Relaxed structures from a DFT study of interstitial H in amorphous InGaZnO4 (cooled at 270 K/ps)

They can include metastable forms and reference structures, such as a clean host or a free molecule. Learned potentials proposed many of the starting structures, and made any amorphous part.

A periodic cell (Ga24HIn24O96Zn24, charge +1), relaxed in HSE06:
169
Lattice="12.9055 0 0 0 12.9055 0 0 0 12.9055" pbc="T T T"
Zn 11.702 1.917 0.085
In 10.196 7.642 0.06
O 6.04 9.578 0.242
Zn 10.984 11.107 0.224
O 0.47 0.918 0.421
Ga 3.97 2.763 0.357
O 10.451 5.648 0.632
O 2.945 9.866 0.638
In 3.697 6.199 0.809
In 0.417 6.908 0.818
Zn 1.396 11.268 0.781
O 12.619 10.451 0.924
O 5.488 12.421 0.941
O 1.006 4.901 1.037
O 7.911 3.812 1.057
O 9.134 11.216 1.192
O 8.47 8.441 1.272
In 9.471 0.444 1.571
O 5.381 2.603 1.602
O 10.506 2.455 1.67
Zn 9.664 4.256 1.674
O 11.626 7.796 1.855
Ga 1.306 1.221 2.049
O 2.875 2.298 1.987
O 4.552 7.741 2.115
In 6.497 8.534 2.052
Ga 3.077 8.915 2.222
O 1.783 7.597 2.291
O 1.904 12.414 2.251
Ga 6.739 3.586 2.355
O 3.655 5.153 2.602
Zn 12.245 9.541 2.556
Zn 6.398 11.919 2.631
Zn 9.038 9.927 2.685
In 1.832 4.137 2.817
O 7.942 0.195 2.925
O 0.39 2.561 2.934
O 11.041 0.211 3.064
Zn 10.62 6.781 3.148
In 4.577 1.756 3.305
O 9.435 5.309 3.295
O 7.116 10.161 3.284
O 6.44 5.052 3.446
O 3.616 10.026 3.544
In 11.363 2.214 3.64
O 10.677 10.174 3.818
O 6.74 2.466 3.925
In 4.639 6.415 3.925
O 4.884 12.681 3.859
O 6.503 7.501 3.997
O 0.65 9.304 3.977
In 2.857 11.909 3.971
Ga 7.984 6.153 4.061
In 1.135 7.298 4.267
O 9.061 7.794 4.274
Ga 8.004 1.169 4.45
Ga 11.065 11.905 4.391
O 1.51 5.281 4.55
O 9.499 2.225 4.718
O 2.156 0.786 4.759
O 11.909 7.064 4.765
O 4.22 2.961 4.911
O 12.839 11.927 5.032
O 3.187 7.701 5.051
In 7.063 9.078 5.277
In 6.036 3.928 5.389
Ga 3.665 9.45 5.422
In 10.468 8.699 5.517
Ga 0.571 10.263 5.506
O 12.528 1.983 5.607
Zn 5.589 12.108 5.642
O 7.916 5.222 5.725
O 11.189 4.213 5.824
O 5.332 10.18 5.782
O 2.34 10.71 5.827
O 10.168 12.588 5.821
O 7.344 0.164 5.884
Ga 0.7 0.45 5.927
O 4.782 5.558 5.891
Zn 2.973 2.078 6.01
Zn 2.687 5.206 6.12
In 9.169 3.633 6.245
Ga 11.552 5.958 6.205
O 8.749 9.811 6.254
O 12.171 9.471 6.5
Zn 10.942 1.225 6.711
Ga 0.047 3.54 6.663
O 7.039 2.877 6.912
O 2.027 3.49 6.944
O 4.934 0.419 7.068
O 0.164 5.375 7.109
O 10.232 6.948 7.068
O 6.75 7.79 7.094
In 8.825 11.71 7.081
Zn 8.243 6.485 7.22
O 2.026 0.702 7.341
Ga 6.64 1.13 7.583
In 4.875 6.942 7.585
O 12.487 0.335 7.653
O 9.884 2.442 7.734
O 3.683 8.768 7.849
H 8.841 9.02 7.796
O 3.024 6.075 7.893
Ga 3.586 0.164 8.247
Zn 11.814 9.754 8.308
O 7.558 12.618 8.443
O 12.76 2.906 8.473
Zn 2.181 7.8 8.604
O 10.186 11.096 8.566
Ga 0.906 1.416 8.666
O 8.06 5.171 8.657
O 8.761 8.617 8.689
Zn 2.912 4.294 8.763
Zn 6.7 3.767 8.873
O 6.168 10.241 8.921
Ga 0.235 5.472 8.986
O 0.462 7.263 8.959
O 3.343 11.435 9.024
Ga 6.983 8.523 9.088
Ga 4.362 9.893 9.132
Zn 10.409 6.981 9.16
O 6.278 1.891 9.276
O 3.255 1.499 9.441
In 11.534 12.491 9.354
In 10.824 3.008 9.499
O 11.384 5.156 9.507
O 4.652 4.067 9.593
O 5.615 7.376 9.56
O 12.681 10.877 9.643
O 11.187 8.618 9.68
Ga 6.939 11.665 9.888
O 1.51 4.679 10.035
O 0.766 0.468 10.241
O 10.511 1.079 10.171
Ga 4.723 2.267 10.182
Zn 9.726 9.829 10.151
In 1.651 11.205 10.224
O 1.705 9.139 10.387
Ga 8.415 5.234 10.476
Zn 12.847 8.231 10.585
O 8.443 11.403 10.939
O 9.504 3.748 11.018
O 9.502 6.586 10.989
O 7.387 8.775 10.981
O 4.35 9.489 11.01
O 6.918 4.369 11.059
Zn 5.144 5.158 11.218
O 5.719 12.2 11.159
Zn 9.276 0.267 11.388
Ga 5.734 8.261 11.541
In 11.135 5.1 11.694
O 12.328 3.38 11.802
Ga 1.589 0.811 11.87
Zn 2.713 8.636 11.902
O 5.124 1.968 11.96
In 1.456 4.146 12.022
O 12.181 7.041 11.996
O 2.413 12.017 12.034
O 2.497 2.331 12.089
O 10.136 9.556 12.119
Zn 7.896 3.082 12.196
O 5.231 6.744 12.351
Ga 6.194 0.557 12.489
O 7.929 1.132 12.544
O 2.186 6.973 12.541
O 3.73 4.461 12.556
In 8.108 10.037 12.619
In 4.5 11.043 12.592
O 10.676 0.149 12.784

A periodic cell (Ga24HIn24O96Zn24, charge -1), relaxed in r2SCAN:
169
Lattice="12.9055 0 0 0 12.9055 0 0 0 12.9055" pbc="T T T"
Zn 11.783 1.942 0.034
Zn 11.02 11.135 0.012
O 6.081 9.655 0.092
In 10.251 7.722 0.288
O 0.54 0.953 0.42
Ga 4.061 2.848 0.405
O 2.935 9.887 0.605
In 3.73 6.316 0.816
Zn 1.409 11.33 0.751
In 0.465 6.977 0.879
O 12.608 10.569 0.891
O 5.456 12.431 0.942
O 10.628 5.703 1.009
O 9.264 11.278 1.14
O 8.001 4.041 1.159
O 1.107 4.984 1.151
O 8.495 8.577 1.268
In 9.592 0.458 1.578
O 5.496 2.743 1.646
O 10.625 2.445 1.653
Zn 9.779 4.191 1.819
O 11.724 7.954 1.864
Ga 1.421 1.256 2.007
O 2.989 2.34 1.994
In 6.519 8.675 1.956
O 4.63 7.823 2.068
Ga 3.155 9.019 2.229
O 1.914 7.646 2.321
O 1.936 12.435 2.282
Ga 6.841 3.692 2.446
O 3.8 5.222 2.607
Zn 12.291 9.702 2.57
Zn 6.411 12.017 2.615
Zn 9.07 10.027 2.681
O 8.021 0.214 2.941
In 1.972 4.204 2.883
O 11.201 0.211 3.041
O 0.595 2.556 3.016
Zn 10.769 6.665 3.05
O 7.117 10.276 3.225
In 4.655 1.855 3.318
O 6.56 5.162 3.526
O 3.784 10.069 3.534
In 11.564 2.23 3.629
O 9.515 5.13 3.6
O 10.704 10.238 3.808
O 4.934 12.786 3.829
In 4.764 6.538 3.916
O 6.619 7.635 3.941
O 6.851 2.548 3.994
O 9.29 7.727 4.016
O 0.709 9.456 3.969
In 2.93 11.841 3.97
Ga 8.045 6.298 4.125
In 1.372 7.457 4.369
Ga 11.049 11.96 4.426
Ga 8.118 1.185 4.473
O 9.616 2.272 4.509
O 12.117 7.106 4.526
O 1.654 5.345 4.604
O 2.385 0.711 4.917
O 4.226 3.121 4.884
O 3.441 7.823 5.051
O 11.726 4.133 5.199
In 6.861 9.251 5.249
O 12.761 11.921 5.22
In 6.145 4.007 5.452
In 9.6 4.066 5.545
In 10.423 8.672 5.468
Ga 0.494 10.211 5.611
O 12.603 1.813 5.678
Zn 5.5 12.33 5.656
O 9.936 12.737 5.667
O 7.962 5.383 5.845
Ga 11.966 5.867 5.828
Ga 3.652 9.501 5.838
Ga 0.857 0.389 5.889
O 7.229 0.352 5.898
O 4.88 5.618 5.866
O 8.683 9.88 5.945
O 5.261 10.454 5.861
O 2.27 10.75 5.872
Zn 2.99 4.913 5.954
Zn 3.359 1.926 6.131
H 1.167 7.964 6.371
Ga 0.284 3.416 6.526
O 11.979 9.536 6.587
Zn 10.793 1.318 6.657
O 10.5 6.629 6.74
O 2.201 3.308 6.885
In 8.62 11.708 6.922
O 6.527 7.958 6.957
O 4.645 0.6 7.1
O 6.599 2.975 7.147
O 0.239 5.235 7.101
O 9.881 2.901 7.247
Zn 8.423 6.367 7.465
O 1.639 0.513 7.582
In 4.746 7 7.554
Ga 6.469 1.209 7.693
Zn 1.504 7.099 7.691
O 3.653 8.854 7.686
O 3.01 5.896 7.77
O 11.886 0.405 7.954
O 7.32 12.58 8.335
Ga 3.316 0.157 8.36
O 12.747 3.023 8.37
Zn 11.39 9.935 8.401
O 9.773 11.041 8.477
Zn 11.161 6.819 8.574
O 8.646 7.841 8.626
Ga 0.373 1.312 8.743
Zn 2.936 4.13 8.72
Ga 6.978 8.551 8.773
O 8.308 4.889 8.901
O 6.078 10.252 8.916
Zn 6.65 3.791 8.982
Ga 0.13 4.872 9.079
O 0.304 6.783 9.112
Ga 4.23 9.914 9.082
O 3.107 11.395 9.067
In 10 3.32 9.25
O 6.368 1.848 9.484
O 5.632 7.416 9.5
O 11.168 8.426 9.541
In 10.81 12.485 9.521
O 3.273 1.497 9.561
O 4.663 4.051 9.628
O 11.234 5.039 9.591
O 9.877 1.35 9.92
O 12.206 11.038 9.851
Ga 6.881 11.684 9.882
O 1.596 4.423 10.067
Ga 4.75 2.24 10.264
In 1.285 11.277 10.256
O 0.668 0.531 10.362
Zn 9.435 8.433 10.373
Zn 12.801 8.087 10.564
O 1.383 9.272 10.582
Ga 8.344 5.371 10.723
O 7.461 8.925 10.822
O 4.267 9.466 10.931
O 8.286 11.745 11.069
O 5.595 12.277 11.118
O 6.824 4.485 11.193
Zn 5.045 5.262 11.175
O 9.415 3.858 11.297
Ga 5.774 8.321 11.348
O 9.38 6.666 11.436
Zn 9.083 0.605 11.478
Ga 1.685 0.883 11.849
Zn 2.644 8.656 11.822
In 11.096 5.109 11.872
O 5.205 2.041 12.04
O 12.421 3.518 11.997
O 10.133 9.498 12.043
O 2.398 12.049 12.008
In 1.541 4.231 12.118
O 12.144 7.001 12.068
O 2.582 2.388 12.168
O 5.216 6.862 12.263
Zn 7.744 3.196 12.367
Ga 6.194 0.541 12.5
O 2.172 6.972 12.501
In 8.166 10.177 12.514
In 4.444 11.067 12.515
O 10.693 0.252 12.607
O 3.771 4.543 12.603
O 7.857 1.274 12.802

A periodic cell (Ga24HIn24O96Zn24, charge -1), relaxed in HSE06:
169
Lattice="12.9055 0 0 0 12.9055 0 0 0 12.9055" pbc="T T T"
Zn 11.011 11.115 0.04
Zn 11.784 1.936 0.051
O 6.091 9.65 0.092
In 10.243 7.701 0.292
O 0.553 0.958 0.413
Ga 4.062 2.85 0.412
O 2.958 9.916 0.625
In 3.75 6.324 0.806
Zn 1.408 11.348 0.758
In 0.476 6.982 0.877
O 12.61 10.576 0.911
O 5.468 12.422 0.925
O 10.606 5.694 0.994
O 1.109 4.994 1.135
O 9.242 11.274 1.133
O 7.991 4.02 1.169
O 8.493 8.56 1.275
In 9.6 0.446 1.588
O 10.62 2.438 1.674
O 5.484 2.749 1.665
Zn 9.768 4.189 1.824
O 11.722 7.931 1.854
In 6.524 8.67 1.947
Ga 1.424 1.276 1.997
O 2.987 2.358 2.005
O 4.634 7.835 2.067
Ga 3.154 9.018 2.232
O 1.895 7.669 2.331
O 1.936 12.46 2.286
Ga 6.833 3.694 2.457
O 3.791 5.251 2.599
Zn 12.284 9.678 2.574
Zn 6.415 12.026 2.606
Zn 9.054 10.032 2.671
O 8.026 0.229 2.935
In 1.964 4.225 2.863
O 0.584 2.577 2.99
O 11.191 0.208 3.056
Zn 10.769 6.662 3.067
O 7.1 10.27 3.213
In 4.646 1.862 3.323
O 6.557 5.16 3.538
In 11.571 2.216 3.622
O 9.51 5.122 3.607
O 3.724 10.066 3.566
O 10.684 10.241 3.809
O 4.919 12.798 3.82
In 4.768 6.541 3.912
O 6.622 7.632 3.934
O 6.867 2.561 4.002
O 9.292 7.709 4.047
O 0.682 9.44 3.985
In 2.914 11.857 3.966
Ga 8.044 6.287 4.14
In 1.367 7.454 4.367
Ga 11.043 11.955 4.436
Ga 8.118 1.192 4.47
O 9.635 2.256 4.536
O 12.124 7.088 4.527
O 1.665 5.347 4.584
O 2.366 0.702 4.926
O 4.247 3.098 4.897
O 3.441 7.814 5.046
O 11.717 4.144 5.226
In 6.85 9.25 5.236
O 12.749 11.92 5.236
In 6.141 4.003 5.459
In 9.605 4.054 5.544
In 10.403 8.69 5.468
Ga 0.481 10.207 5.614
Zn 5.495 12.334 5.647
O 12.621 1.834 5.659
O 9.938 12.73 5.678
Ga 11.957 5.875 5.843
Ga 3.638 9.512 5.799
O 5.255 10.453 5.829
O 7.23 0.349 5.888
Ga 0.841 0.389 5.906
Zn 2.989 4.92 5.948
O 7.974 5.365 5.85
O 4.882 5.617 5.854
O 8.659 9.888 5.94
O 2.251 10.751 5.867
Zn 3.335 1.923 6.133
H 1.157 7.976 6.357
Ga 0.29 3.432 6.527
Zn 10.798 1.339 6.626
O 11.959 9.528 6.577
O 10.505 6.639 6.756
O 2.205 3.328 6.886
O 6.508 7.976 6.94
In 8.611 11.711 6.912
O 4.645 0.595 7.107
O 6.594 2.968 7.144
O 0.244 5.25 7.103
O 9.891 2.913 7.26
Zn 8.46 6.336 7.48
In 4.735 7.031 7.515
O 1.669 0.542 7.575
Ga 6.458 1.203 7.689
Zn 1.504 7.105 7.692
O 3.65 8.87 7.664
O 3.022 5.917 7.761
O 11.934 0.448 7.91
O 7.31 12.572 8.322
Ga 3.327 0.143 8.368
O 12.778 3.039 8.37
Zn 11.377 9.929 8.399
O 9.791 11.082 8.448
Zn 11.182 6.819 8.586
O 8.623 7.835 8.62
Ga 0.411 1.334 8.738
Zn 2.945 4.185 8.737
Ga 6.963 8.546 8.751
O 8.319 4.868 8.911
O 6.076 10.249 8.918
Zn 6.654 3.773 8.985
Ga 0.136 4.879 9.082
O 0.304 6.789 9.114
Ga 4.232 9.905 9.073
O 3.099 11.379 9.058
In 10.017 3.31 9.258
In 10.858 12.512 9.446
O 6.359 1.836 9.477
O 5.604 7.44 9.471
O 11.155 8.43 9.547
O 3.284 1.445 9.602
O 4.664 4.032 9.638
O 11.245 5.026 9.598
O 12.239 11.07 9.78
O 9.93 1.341 9.937
Ga 6.878 11.681 9.875
O 1.596 4.446 10.084
Ga 4.752 2.227 10.269
In 1.294 11.28 10.251
O 0.676 0.541 10.352
Zn 9.418 8.406 10.375
Zn 12.788 8.087 10.575
O 1.35 9.295 10.633
Ga 8.361 5.349 10.726
O 7.453 8.908 10.822
O 4.268 9.468 10.928
O 8.271 11.718 11.066
O 5.595 12.269 11.115
O 6.84 4.473 11.192
Zn 5.058 5.232 11.198
O 9.434 3.849 11.294
Ga 5.766 8.311 11.323
O 9.382 6.65 11.437
Zn 9.109 0.553 11.474
Ga 1.694 0.879 11.838
Zn 2.64 8.691 11.841
In 11.104 5.105 11.879
O 5.192 2.032 12.048
O 12.42 3.52 12.015
O 2.389 12.046 11.999
In 1.532 4.208 12.125
O 12.151 6.983 12.079
O 10.125 9.474 12.064
O 2.576 2.386 12.189
O 5.225 6.857 12.252
Zn 7.763 3.185 12.372
Ga 6.195 0.537 12.485
O 2.193 7.011 12.537
In 8.163 10.157 12.506
In 4.464 11.059 12.514
O 10.689 0.243 12.643
O 3.767 4.542 12.614
O 7.856 1.262 12.76

A periodic cell (Ga24HIn24O96Zn24, charge -1), relaxed in r2SCAN:
169
Lattice="12.9055 0 0 0 12.9055 0 0 0 12.9055" pbc="T T T"
Zn 11.759 1.974 0.041
O 6.082 9.673 0.121
Ga 4.047 2.837 0.343
In 10.201 7.681 0.298
O 0.516 0.941 0.411
O 2.955 9.887 0.6
Zn 1.377 11.303 0.715
In 3.673 6.299 0.788
In 0.435 6.932 0.842
O 12.607 10.521 0.921
O 5.453 12.465 0.931
O 10.639 5.673 0.954
O 1.174 4.971 1.125
O 9.286 11.25 1.121
O 8.001 4.074 1.161
O 8.473 8.539 1.298
In 9.639 0.41 1.573
O 5.493 2.744 1.581
O 10.645 2.464 1.694
Zn 9.783 4.19 1.82
O 2.993 2.305 1.944
O 11.705 7.898 1.885
Ga 1.415 1.236 1.989
In 6.507 8.647 1.978
O 4.608 7.803 2.093
O 1.91 7.637 2.23
Ga 3.153 9.008 2.202
O 1.961 12.412 2.236
Ga 6.821 3.694 2.42
O 3.786 5.22 2.584
Zn 12.231 9.681 2.563
Zn 6.451 11.994 2.578
Zn 9.068 10.03 2.655
O 8.05 0.181 2.93
In 2.008 4.146 2.889
O 0.608 2.53 3.027
O 11.223 0.212 3.057
Zn 10.713 6.66 3.068
In 4.688 1.782 3.237
O 7.11 10.252 3.247
O 6.517 5.146 3.536
O 9.485 5.139 3.601
O 3.705 9.988 3.614
In 11.555 2.239 3.651
O 10.685 10.228 3.829
O 4.948 12.714 3.804
O 6.828 2.521 3.942
In 4.693 6.51 3.941
O 0.71 9.423 3.937
In 2.937 11.847 3.936
O 6.547 7.619 3.999
O 9.232 7.728 4.048
Ga 7.999 6.283 4.151
In 1.275 7.405 4.197
Ga 11.034 11.961 4.426
Ga 8.091 1.173 4.455
O 9.584 2.257 4.504
O 12.092 7.086 4.534
O 1.616 5.36 4.561
O 4.211 3.058 4.764
O 2.374 0.708 4.865
O 3.226 7.75 5.133
O 11.679 4.125 5.205
O 12.744 11.912 5.233
In 6.887 9.238 5.286
In 6.044 3.982 5.409
In 10.408 8.654 5.478
In 9.54 4.028 5.557
Ga 0.499 10.22 5.563
O 12.589 1.803 5.692
Ga 3.602 9.48 5.691
Zn 5.5 12.271 5.653
O 9.968 12.73 5.704
Ga 11.929 5.855 5.847
O 7.231 0.308 5.88
Ga 0.863 0.388 5.858
O 7.93 5.381 5.858
O 4.768 5.599 5.89
O 5.22 10.376 5.89
O 2.259 10.744 5.867
O 8.697 9.868 6.017
Zn 3.321 1.981 6.074
Zn 2.742 5.19 6.141
Ga 0.258 3.422 6.519
O 12.102 9.332 6.503
Zn 10.817 1.276 6.739
O 10.488 6.66 6.751
O 2.196 3.381 6.852
O 4.672 0.592 7.045
O 0.268 5.249 7.046
O 6.537 7.948 7.008
In 8.732 11.688 7.009
O 6.648 2.951 7.054
O 9.901 2.882 7.256
O 1.685 0.606 7.51
Zn 8.444 6.39 7.467
Ga 6.503 1.18 7.621
In 4.801 6.959 7.607
O 3.53 8.806 7.819
O 11.933 0.39 8.041
O 2.997 6.018 7.958
Ga 3.338 0.23 8.331
Zn 11.696 10.044 8.3
O 7.372 12.557 8.33
O 12.734 3.065 8.366
H 0.303 10.835 8.417
O 10.051 11.071 8.465
Zn 11.202 6.955 8.551
Zn 2.033 7.674 8.62
O 8.682 7.872 8.645
Ga 0.429 1.373 8.704
Zn 2.978 4.058 8.734
Ga 6.997 8.543 8.845
Zn 6.721 3.789 8.869
O 8.336 4.903 8.862
O 6.083 10.254 8.904
Ga 0.211 5.007 8.983
O 0.363 6.909 9.039
Ga 4.237 9.992 9.091
O 3.167 11.493 9.091
In 10.13 3.326 9.241
O 3.344 1.738 9.34
O 6.427 1.857 9.408
O 11.308 5.134 9.536
O 5.66 7.386 9.55
O 11.259 8.601 9.486
O 4.765 4.127 9.57
In 10.946 12.479 9.689
O 9.918 1.349 9.89
Ga 6.895 11.687 9.883
O 1.612 4.486 10.034
In 1.163 11.216 10.111
Ga 4.831 2.309 10.191
O 0.821 0.53 10.252
Zn 9.514 8.492 10.348
O 1.529 9.13 10.299
Zn 12.784 8.106 10.589
Ga 8.37 5.381 10.676
O 7.447 8.948 10.829
O 4.283 9.498 10.938
O 12.091 11.279 10.886
O 8.317 11.75 11.047
Zn 5.093 5.311 11.147
O 5.608 12.291 11.105
O 9.456 3.871 11.242
O 6.864 4.528 11.222
Zn 9.074 0.657 11.447
O 9.418 6.678 11.373
Ga 5.776 8.352 11.401
In 11.115 5.129 11.81
Zn 2.647 8.701 11.806
Ga 1.658 0.804 11.852
O 5.194 2.05 11.971
O 12.42 3.521 11.976
O 12.134 7.033 12.045
O 10.096 9.421 12.044
O 2.359 11.967 11.966
O 2.571 2.325 12.12
In 1.539 4.174 12.075
O 5.19 6.886 12.29
Zn 7.775 3.231 12.361
Ga 6.192 0.573 12.478
O 3.754 4.535 12.54
O 2.145 7.016 12.454
In 8.186 10.197 12.521
In 4.436 11.101 12.498
O 10.65 0.349 12.621
Zn 11.198 11.114 12.644
O 7.84 1.312 12.766

A periodic cell (Ga24HIn24O96Zn24, charge -1), relaxed in HSE06:
169
Lattice="12.9055 0 0 0 12.9055 0 0 0 12.9055" pbc="T T T"
Zn 11.743 1.984 0.052
O 6.1 9.665 0.126
Ga 4.045 2.843 0.349
In 10.197 7.67 0.301
O 0.511 0.966 0.397
O 2.956 9.916 0.601
Zn 1.367 11.331 0.712
In 3.709 6.298 0.773
In 0.447 6.934 0.831
O 10.615 5.674 0.94
O 12.602 10.538 0.933
O 5.461 12.445 0.915
O 1.158 4.976 1.11
O 9.251 11.252 1.117
O 7.995 4.061 1.17
O 8.483 8.522 1.314
In 9.649 0.393 1.591
O 5.479 2.759 1.6
O 10.637 2.464 1.718
Zn 9.775 4.196 1.823
O 11.713 7.88 1.875
Ga 1.403 1.282 1.967
O 2.987 2.336 1.961
In 6.521 8.653 1.973
O 4.619 7.818 2.091
O 1.892 7.654 2.231
Ga 3.15 8.994 2.164
O 1.933 12.46 2.224
Ga 6.819 3.699 2.428
O 3.775 5.246 2.574
Zn 12.237 9.662 2.562
Zn 9.064 10.036 2.648
Zn 6.457 12.003 2.569
O 8.048 0.204 2.926
In 1.989 4.177 2.864
O 0.589 2.563 3.008
O 11.209 0.213 3.077
Zn 10.722 6.665 3.085
O 7.105 10.249 3.243
In 4.681 1.825 3.257
O 6.524 5.146 3.547
O 3.681 10.059 3.525
In 11.553 2.233 3.649
O 9.489 5.138 3.607
O 10.684 10.232 3.83
O 4.933 12.754 3.795
In 4.719 6.503 3.924
O 0.708 9.402 3.95
In 2.925 11.923 3.893
O 6.835 2.54 3.95
O 6.568 7.617 3.987
O 9.249 7.716 4.087
Ga 8.014 6.277 4.162
In 1.281 7.394 4.188
Ga 11.038 11.956 4.441
Ga 8.085 1.187 4.452
O 9.593 2.247 4.53
O 1.639 5.364 4.549
O 12.114 7.073 4.541
O 4.239 3.06 4.808
O 2.357 0.736 4.863
O 3.257 7.779 5.06
O 11.675 4.136 5.218
O 12.755 11.918 5.229
In 6.907 9.218 5.287
In 6.06 3.994 5.427
Ga 3.627 9.537 5.423
In 10.416 8.669 5.487
In 9.554 4.021 5.558
Ga 0.514 10.229 5.554
Zn 5.506 12.274 5.639
O 12.592 1.819 5.683
O 9.977 12.716 5.722
O 5.23 10.364 5.812
O 2.288 10.751 5.801
O 7.233 0.315 5.873
Ga 0.856 0.402 5.86
O 7.954 5.368 5.863
O 4.79 5.622 5.87
Ga 11.928 5.859 5.86
O 8.698 9.871 6.017
Zn 3.323 1.968 6.093
Zn 2.789 5.139 6.11
Ga 0.262 3.43 6.524
O 12.106 9.356 6.493
Zn 10.82 1.29 6.727
O 2.191 3.372 6.846
O 10.504 6.678 6.762
O 6.505 7.969 7.006
In 8.734 11.683 7.009
O 4.669 0.569 7.05
O 6.633 2.943 7.062
O 0.257 5.251 7.06
O 9.918 2.9 7.267
O 1.7 0.598 7.501
Zn 8.476 6.364 7.486
Ga 6.492 1.167 7.618
In 4.777 6.993 7.602
O 3.018 5.972 7.923
O 11.953 0.414 8.026
O 3.489 8.73 7.96
Ga 3.34 0.198 8.339
Zn 11.685 10.038 8.302
O 7.348 12.525 8.309
O 12.766 3.063 8.367
H 0.301 10.858 8.43
O 10.06 11.097 8.454
Zn 11.227 6.936 8.564
Zn 2.027 7.609 8.617
O 8.658 7.869 8.639
Ga 0.457 1.373 8.696
Zn 2.985 4.078 8.745
Ga 6.976 8.529 8.843
Zn 6.718 3.768 8.884
O 8.342 4.882 8.872
O 6.053 10.232 8.924
Ga 0.209 4.984 8.995
O 0.369 6.889 9.074
Ga 4.206 9.962 9.13
O 3.151 11.472 9.104
In 10.119 3.319 9.251
O 3.348 1.697 9.352
O 6.416 1.832 9.403
O 11.31 5.11 9.541
O 11.246 8.59 9.48
O 4.766 4.096 9.585
O 5.667 7.358 9.553
In 10.962 12.504 9.65
O 9.926 1.347 9.903
Ga 6.873 11.67 9.875
O 1.614 4.488 10.049
In 1.143 11.228 10.129
O 0.828 0.537 10.247
Ga 4.826 2.284 10.194
Zn 9.5 8.476 10.346
O 1.465 9.182 10.395
Zn 12.761 8.118 10.602
Ga 8.38 5.367 10.679
O 7.444 8.937 10.831
O 12.066 11.325 10.879
O 4.287 9.483 10.974
O 8.286 11.73 11.044
O 5.593 12.28 11.099
O 9.469 3.869 11.245
O 6.878 4.511 11.214
Zn 5.111 5.292 11.154
O 9.419 6.668 11.371
Ga 5.781 8.335 11.399
Zn 9.075 0.616 11.452
Ga 1.659 0.811 11.845
In 11.115 5.13 11.816
Zn 2.626 8.73 11.832
O 5.167 2.03 11.978
O 12.415 3.535 11.99
O 2.355 11.983 11.973
O 2.558 2.331 12.146
In 1.531 4.162 12.078
O 12.138 7.017 12.056
O 10.088 9.405 12.056
O 5.228 6.868 12.302
Zn 7.786 3.224 12.367
Ga 6.182 0.562 12.462
O 3.752 4.535 12.544
O 2.175 7.034 12.488
In 8.186 10.186 12.514
In 4.448 11.091 12.498
Zn 11.202 11.108 12.635
O 10.631 0.355 12.651
O 7.818 1.307 12.73
